Relaxed structures from a DFT study of interstitial H in amorphous Ga-Zn oxide (Ga:Zn = 5:1)

They can include metastable forms and reference structures, such as a clean host or a free molecule. Learned potentials proposed many of the starting structures, and made any amorphous part.

A periodic cell (Ga60HO102Zn12, charge -1), relaxed in r2SCAN:
175
Lattice="12.8269 0 0 0 12.8269 0 0 0 12.8269" pbc="T T T"
O 5.399 6.127 0.123
O 8.094 5.141 0.236
Ga 5.132 12.776 0.159
Ga 1.48 4.089 0.294
Ga 8.436 9.082 0.427
O 2.335 8.958 0.527
O 6.664 2.83 0.709
Ga 6.301 4.654 0.745
O 10.241 8.896 0.796
Ga 3.878 9.965 0.759
O 0.032 10.393 0.904
Ga 1.291 11.765 0.855
O 11.265 0.97 0.97
O 12.518 4.891 0.979
O 4.047 0.981 1.298
O 2.2 5.572 1.313
Ga 5.697 7.689 1.335
O 12.678 7.675 1.28
Ga 11.011 10.587 1.322
Ga 0.254 1.699 1.421
Ga 3.654 2.706 1.358
O 6.421 12.48 1.438
O 2.955 11.435 1.515
O 9.251 11.251 1.639
O 7.434 8.271 1.797
O 1.882 2.95 1.935
Ga 8.758 4.788 1.924
Ga 1.039 9.037 1.889
Zn 7.183 1.377 1.962
Ga 0.622 6.219 2.109
O 4.65 4.026 2.24
O 0.932 0.15 2.28
O 4.928 9.5 2.266
Ga 11.39 4.336 2.367
O 10.14 5.924 2.354
O 7.042 5.032 2.549
Ga 10.539 1.558 2.576
O 9.719 3.344 2.553
Ga 3.518 5.575 2.555
O 12.164 2.684 2.718
O 4.763 6.861 2.697
Zn 5.749 11.249 2.779
Zn 3.236 0.149 2.953
O 8.856 0.833 3.108
O 1.611 7.556 3.115
O 11.529 10.724 3.176
O 1.278 10.304 3.331
Ga 8.85 11.802 3.333
H 2.22 10.497 3.446
Ga 7.746 8.881 3.543
Ga 6.003 3.957 3.638
O 12.424 5.483 3.573
O 6.808 2.338 3.653
O 7.375 10.7 3.676
Ga 0.055 11.97 3.761
O 11.504 0.535 3.897
Zn 1.797 3.284 3.917
Ga 10.63 6.83 3.889
Zn 4.656 8.447 3.863
O 9.446 8.367 4.008
O 4.37 11.782 4.045
O 2.991 1.744 4.223
O 2.899 5.028 4.231
O 11.901 8.132 4.28
Ga 10.763 9.676 4.548
Ga 8.305 1.864 4.745
O 6.471 8.211 4.66
Ga 0.798 7.655 4.754
O 9.608 11.158 4.888
Ga 11.896 1.872 5.101
O 0.294 3.261 5.151
O 5.536 4.777 5.252
O 3.666 7.696 5.289
O 10.104 2.465 5.361
O 10.52 5.643 5.366
Ga 3.942 5.858 5.516
Ga 12.345 4.925 5.593
O 7.949 0.306 5.674
Ga 4.876 11.783 5.785
O 1.337 9.024 5.912
Ga 3.419 1.657 5.977
O 0.667 6.325 6.049
O 7.556 2.924 6.175
Ga 8.242 11.297 6.169
Ga 0.826 12.522 6.187
O 4.93 0.715 6.37
Ga 7.038 8.012 6.383
O 11.216 9.744 6.421
Ga 3.11 8.956 6.541
O 12.153 0.784 6.62
Ga 6.894 4.547 6.648
O 7.691 6.256 6.55
O 6.442 11.132 6.605
O 8.394 9.236 6.658
O 3.967 10.508 6.771
Zn 6.729 1.23 6.914
Ga 9.539 5.943 6.941
O 2.147 0.737 6.982
Ga 10.047 3.042 7.113
Ga 0.085 9.698 7.069
Zn 10.6 0.039 7.303
O 3.171 3.013 7.265
O 11.714 4.021 7.255
O 4.053 5.912 7.356
O 5.693 8.439 7.577
Ga 9.959 8.887 7.553
O 0.835 11.264 7.62
O 9.271 11.631 7.72
O 9.045 4.391 7.828
Zn 1.093 7.106 7.84
O 10.357 7.182 7.878
O 2.822 8.105 8.148
Ga 5.748 10.307 8.131
Ga 4.1 4.276 8.157
O 9.883 1.614 8.251
O 5.997 4.225 8.267
O 12.822 8.628 8.537
Ga 2.27 1.72 8.612
Ga 4.497 7.492 8.653
O 6.954 0.914 8.759
Ga 12.616 4.127 8.873
O 0.983 5.538 8.878
O 4.75 11.52 9.197
O 10.062 9.51 9.344
O 7.203 10.114 9.329
Ga 8.819 10.923 9.381
Ga 8.611 1.07 9.477
O 0.896 2.747 9.47
Ga 1.184 11.453 9.453
Zn 5.336 0.476 9.671
O 3.86 1.793 9.685
O 1.499 0.382 9.755
Zn 9.447 4.082 9.802
O 3.441 4.465 9.88
Ga 6.473 4.972 9.922
Ga 11.805 9.283 9.918
O 5.357 6.449 9.978
O 12.273 11.094 10.029
O 11.309 4.303 10.132
O 4.823 8.887 10.148
O 8.181 5.497 10.228
Ga 2.009 5.552 10.388
O 2.18 10.266 10.447
Ga 3.994 10.517 10.515
O 8.96 12.362 10.489
O 8.573 2.507 10.658
Ga 0.511 1.522 10.944
Ga 4.171 3.092 10.945
O 11.467 1.069 10.984
Zn 6.712 9.265 11.011
O 5.947 3.665 11.123
O 2.774 7.081 11.069
O 12.477 8.45 11.378
Ga 4.577 7.216 11.529
Ga 11.851 12.133 11.503
O 5.817 0.928 11.575
O 0.794 4.971 11.604
Zn 1.614 8.65 11.559
Ga 8.737 6.29 11.787
Ga 7.173 2.202 11.871
Ga 11.695 4.748 11.939
O 7.978 7.935 11.853
O 10.601 6.352 12.024
O 4.47 11.198 12.196
O 0.685 12.611 12.179
Ga 10.337 1.82 12.345
O 7.715 10.498 12.32
O 10.57 11.293 12.396
O 3.31 3.449 12.517
O 0.644 2.44 12.56
Ga 8.794 11.975 12.564
O 10.496 3.571 12.669
O 5.075 8.614 12.671
O 8.644 1 12.801
Ga 11.453 7.799 12.776

A periodic cell (Ga60HO102Zn12, charge -1), relaxed in HSE06:
175
Lattice="12.8269 0 0 0 12.8269 0 0 0 12.8269" pbc="T T T"
O 5.414 6.127 0.116
O 8.108 5.161 0.247
Ga 5.126 12.775 0.164
Ga 1.467 4.084 0.303
Ga 8.435 9.086 0.421
O 2.317 8.982 0.529
O 6.682 2.839 0.701
Ga 6.323 4.66 0.734
O 10.24 8.905 0.78
Ga 3.868 9.965 0.769
O 0.023 10.402 0.916
Ga 1.289 11.766 0.87
O 11.267 0.979 0.985
O 12.508 4.89 0.979
O 4.048 0.99 1.298
O 2.187 5.562 1.329
Ga 5.692 7.69 1.329
O 12.674 7.677 1.273
Ga 11.005 10.59 1.322
Ga 0.251 1.701 1.434
Ga 3.643 2.709 1.355
O 6.406 12.492 1.447
O 2.953 11.441 1.524
O 9.255 11.261 1.631
O 7.427 8.282 1.788
O 1.879 2.947 1.941
Ga 8.76 4.795 1.933
Ga 1.027 9.039 1.891
Zn 7.168 1.384 1.973
Ga 0.613 6.225 2.107
O 4.642 4.018 2.245
O 0.921 0.151 2.284
O 4.923 9.498 2.265
Ga 11.395 4.343 2.377
O 10.137 5.921 2.378
O 9.728 3.351 2.536
O 7.04 5.024 2.541
Ga 10.537 1.567 2.584
Ga 3.518 5.565 2.553
O 12.16 2.691 2.72
O 4.757 6.856 2.681
Zn 5.751 11.241 2.781
Zn 3.252 0.157 2.963
O 8.856 0.837 3.112
O 1.591 7.564 3.115
O 11.521 10.73 3.178
O 1.269 10.31 3.326
Ga 8.852 11.805 3.321
H 2.206 10.509 3.425
Ga 7.752 8.88 3.535
Ga 6 3.961 3.631
O 12.422 5.492 3.57
O 6.817 2.352 3.657
O 7.386 10.695 3.657
Ga 0.046 11.975 3.761
O 11.505 0.549 3.898
Zn 1.804 3.285 3.928
Ga 10.631 6.832 3.9
Zn 4.677 8.428 3.861
O 9.449 8.368 4
O 4.383 11.789 4.051
O 2.984 1.741 4.248
O 2.907 5.032 4.233
O 11.895 8.135 4.284
Ga 10.758 9.679 4.544
O 6.49 8.206 4.658
Ga 8.3 1.864 4.755
Ga 0.788 7.657 4.755
O 9.597 11.155 4.877
Ga 11.891 1.879 5.104
O 0.279 3.271 5.143
O 5.541 4.784 5.243
O 3.68 7.694 5.291
O 10.098 2.467 5.369
O 10.527 5.65 5.377
Ga 3.948 5.86 5.513
Ga 12.344 4.929 5.6
O 7.944 0.307 5.672
Ga 4.875 11.775 5.788
O 1.342 9.015 5.917
Ga 3.413 1.647 5.997
O 0.661 6.328 6.045
O 7.541 2.926 6.176
Ga 8.243 11.301 6.162
Ga 0.818 12.532 6.199
O 4.919 0.702 6.374
Ga 7.048 8.009 6.382
O 11.222 9.742 6.412
O 7.69 6.249 6.548
Ga 3.114 8.947 6.539
O 12.149 0.793 6.617
Ga 6.885 4.547 6.645
O 6.445 11.123 6.594
O 8.4 9.232 6.65
O 3.977 10.493 6.767
Zn 6.718 1.228 6.909
Ga 9.533 5.941 6.944
O 2.138 0.74 7.001
Ga 10.06 3.045 7.12
Ga 0.088 9.7 7.062
Zn 10.595 0.057 7.313
O 3.183 2.999 7.285
O 11.725 4.013 7.259
O 4.052 5.904 7.349
Ga 9.964 8.893 7.543
O 5.708 8.435 7.581
O 0.828 11.264 7.622
O 9.278 11.626 7.703
O 9.055 4.389 7.824
Zn 1.098 7.099 7.842
O 10.333 7.189 7.876
O 2.838 8.092 8.142
Ga 5.762 10.305 8.124
Ga 4.097 4.279 8.161
O 9.874 1.621 8.255
O 5.992 4.235 8.267
O 12.82 8.627 8.522
Ga 2.269 1.72 8.629
Ga 4.51 7.489 8.65
O 6.947 0.888 8.749
Ga 12.618 4.125 8.88
O 0.981 5.538 8.891
O 4.771 11.5 9.208
O 10.078 9.524 9.328
O 7.221 10.11 9.309
Ga 8.829 10.927 9.36
Ga 8.594 1.071 9.471
O 0.889 2.74 9.478
Ga 1.194 11.451 9.452
Zn 5.332 0.473 9.679
O 3.849 1.787 9.71
O 1.495 0.379 9.765
Zn 9.443 4.079 9.808
O 3.43 4.463 9.879
Ga 6.466 4.967 9.927
Ga 11.813 9.281 9.905
O 5.346 6.44 9.977
O 12.293 11.084 10.038
O 11.307 4.322 10.123
O 8.171 5.491 10.24
O 4.842 8.876 10.16
Ga 2.004 5.549 10.399
O 2.199 10.264 10.431
Ga 4.011 10.504 10.523
O 8.963 12.359 10.469
O 8.524 2.514 10.626
Ga 4.16 3.101 10.949
O 11.481 1.057 10.996
Ga 0.514 1.517 10.955
Zn 6.745 9.254 10.981
O 5.931 3.667 11.126
O 2.771 7.074 11.079
O 12.473 8.453 11.37
Ga 4.574 7.215 11.528
Ga 11.873 12.123 11.506
O 5.822 0.92 11.585
O 0.791 4.961 11.611
Zn 1.617 8.656 11.556
Ga 8.743 6.292 11.784
Ga 7.171 2.195 11.869
Ga 11.691 4.75 11.932
O 7.988 7.936 11.85
O 10.604 6.357 12.026
O 4.461 11.197 12.206
O 0.697 12.602 12.188
O 7.728 10.499 12.309
Ga 10.359 1.806 12.357
O 10.58 11.306 12.396
O 3.296 3.446 12.519
Ga 8.807 11.974 12.539
O 0.646 2.43 12.572
O 10.492 3.561 12.628
O 5.041 8.602 12.683
O 8.66 0.996 12.766
Ga 11.454 7.806 12.769

A periodic cell (Ga60O102Zn12), relaxed in r2SCAN:
174
Lattice="12.8269 0 0 0 12.8269 0 0 0 12.8269" pbc="T T T"
O 5.431 6.104 0.13
O 8.117 5.093 0.241
Ga 5.14 12.763 0.163
Ga 1.509 4.142 0.3
Ga 8.309 9.187 0.399
O 10.149 8.857 0.59
O 6.624 2.814 0.692
O 2.175 9.034 0.658
Ga 1.317 11.798 0.656
Ga 6.324 4.641 0.769
O 11.256 0.985 0.932
Ga 3.796 9.941 0.857
O 12.552 4.933 0.985
O 12.734 10.584 0.953
Ga 10.829 10.524 1.075
O 4.01 0.947 1.265
O 2.209 5.624 1.338
Ga 5.66 7.674 1.349
Ga 0.244 1.775 1.353
Ga 3.665 2.68 1.351
O 12.59 7.757 1.386
O 8.944 11.054 1.414
O 6.457 12.466 1.399
O 2.852 11.419 1.544
O 7.388 8.292 1.777
Zn 7.282 1.328 1.899
O 1.882 2.976 1.906
Ga 8.776 4.753 1.933
O 0.898 0.191 2.056
Ga 0.645 6.309 2.136
Ga 0.92 9.193 2.067
O 4.654 3.978 2.279
O 4.941 9.546 2.307
Ga 11.414 4.347 2.359
O 10.155 5.898 2.35
Ga 10.574 1.557 2.561
O 9.723 3.313 2.592
O 7.061 4.988 2.565
Ga 3.546 5.546 2.559
O 12.168 2.677 2.726
O 4.763 6.852 2.732
Zn 5.888 11.24 2.783
Zn 3.218 0.044 2.926
O 10.986 10.807 2.942
O 8.976 0.7 3.092
Ga 12.629 11.831 3.128
O 1.591 7.651 3.164
Ga 9.079 11.633 3.215
Ga 7.725 8.835 3.535
O 0.831 10.399 3.509
O 6.897 2.264 3.609
Ga 6.044 3.878 3.64
O 12.447 5.484 3.576
O 7.507 10.683 3.747
O 11.681 0.442 3.855
Zn 1.842 3.288 3.893
Ga 10.634 6.82 3.884
Zn 4.592 8.488 3.856
O 9.43 8.332 3.997
O 4.512 11.874 3.993
O 2.931 1.675 4.229
O 2.914 5.026 4.24
O 11.877 8.162 4.267
O 6.43 8.205 4.647
Ga 10.736 9.646 4.572
Ga 8.39 1.821 4.694
Ga 0.783 7.73 4.797
O 9.694 11.19 4.96
Ga 12.051 1.794 5.061
O 0.36 3.238 5.159
O 5.558 4.724 5.242
O 10.228 2.356 5.329
O 3.657 7.715 5.298
O 10.541 5.63 5.359
Ga 3.988 5.882 5.48
Ga 12.386 4.928 5.562
Ga 4.872 11.816 5.741
O 8.213 0.346 5.826
Ga 3.422 1.679 5.964
O 0.66 6.352 6.047
O 1.344 9.039 5.992
O 7.648 2.928 6.106
Ga 8.218 11.15 6.103
O 4.932 0.742 6.374
Ga 7.017 7.981 6.355
O 11.252 9.725 6.436
O 7.713 6.25 6.508
O 12.031 0.632 6.566
Ga 6.956 4.535 6.599
Ga 3.124 8.977 6.561
O 8.397 9.188 6.566
O 6.443 11.217 6.567
Zn 10.123 0.156 6.797
O 4.017 10.524 6.764
Zn 6.77 1.236 6.879
Ga 9.561 5.981 6.922
O 2.134 0.95 7.115
Ga 10.085 3.059 7.055
Ga 0.095 9.734 7.135
O 11.762 4.008 7.229
O 3.341 3.079 7.27
O 4.129 5.981 7.324
Ga 0.596 0.117 7.557
O 5.698 8.451 7.563
Ga 9.94 8.948 7.563
O 9.268 11.498 7.659
O 9.097 4.408 7.797
Zn 1.113 7.142 7.834
O 0.965 11.177 7.827
O 10.331 7.229 7.88
Ga 4.227 4.384 8.147
Ga 5.718 10.341 8.054
O 9.855 1.615 8.164
O 6.092 4.244 8.241
O 2.854 8.134 8.182
Ga 2.431 2.016 8.641
O 12.815 8.605 8.567
Ga 4.528 7.506 8.657
O 6.913 1.034 8.753
Ga 12.613 4.192 8.855
O 1.012 5.557 8.859
O 7.22 10.091 9.173
Ga 8.81 10.948 9.342
O 4.761 11.47 9.253
O 1.054 0.353 9.431
Ga 8.605 1.13 9.423
O 10.018 9.486 9.387
O 0.931 2.81 9.462
Zn 5.359 0.431 9.688
Ga 1.191 11.333 9.75
Zn 9.468 4.103 9.767
O 3.424 4.38 9.826
O 3.755 1.664 9.877
Ga 6.524 4.971 9.915
Ga 11.755 9.172 9.949
O 5.322 6.378 9.967
O 11.331 4.253 10.142
O 12.237 10.977 10.095
O 8.216 5.508 10.236
O 4.9 8.81 10.209
Ga 2.03 5.534 10.373
O 8.876 12.41 10.428
O 2.273 10.204 10.634
Ga 4.106 10.446 10.617
O 8.638 2.513 10.687
Zn 6.848 9.129 10.78
Ga 0.425 1.58 10.864
O 11.41 1.111 10.956
Ga 4.189 3.088 10.976
O 5.97 3.624 11.058
O 2.781 7.041 11.095
O 12.486 8.379 11.413
Ga 11.777 12.169 11.419
Ga 4.587 7.188 11.542
O 5.843 0.895 11.567
O 0.806 4.978 11.595
Zn 1.611 8.549 11.698
Ga 8.731 6.292 11.823
Ga 7.165 2.207 11.851
Ga 11.711 4.732 11.948
O 7.876 7.89 11.886
O 0.747 12.553 11.901
O 10.598 6.309 12.014
O 7.617 10.477 12.081
Ga 10.266 1.839 12.324
O 4.446 11.181 12.284
O 10.45 11.409 12.304
Ga 8.618 11.987 12.447
O 0.676 2.45 12.493
O 3.347 3.506 12.539
O 10.552 3.558 12.743
O 8.586 1.009 12.812
Ga 11.451 7.728 12.803
O 4.846 8.549 12.773
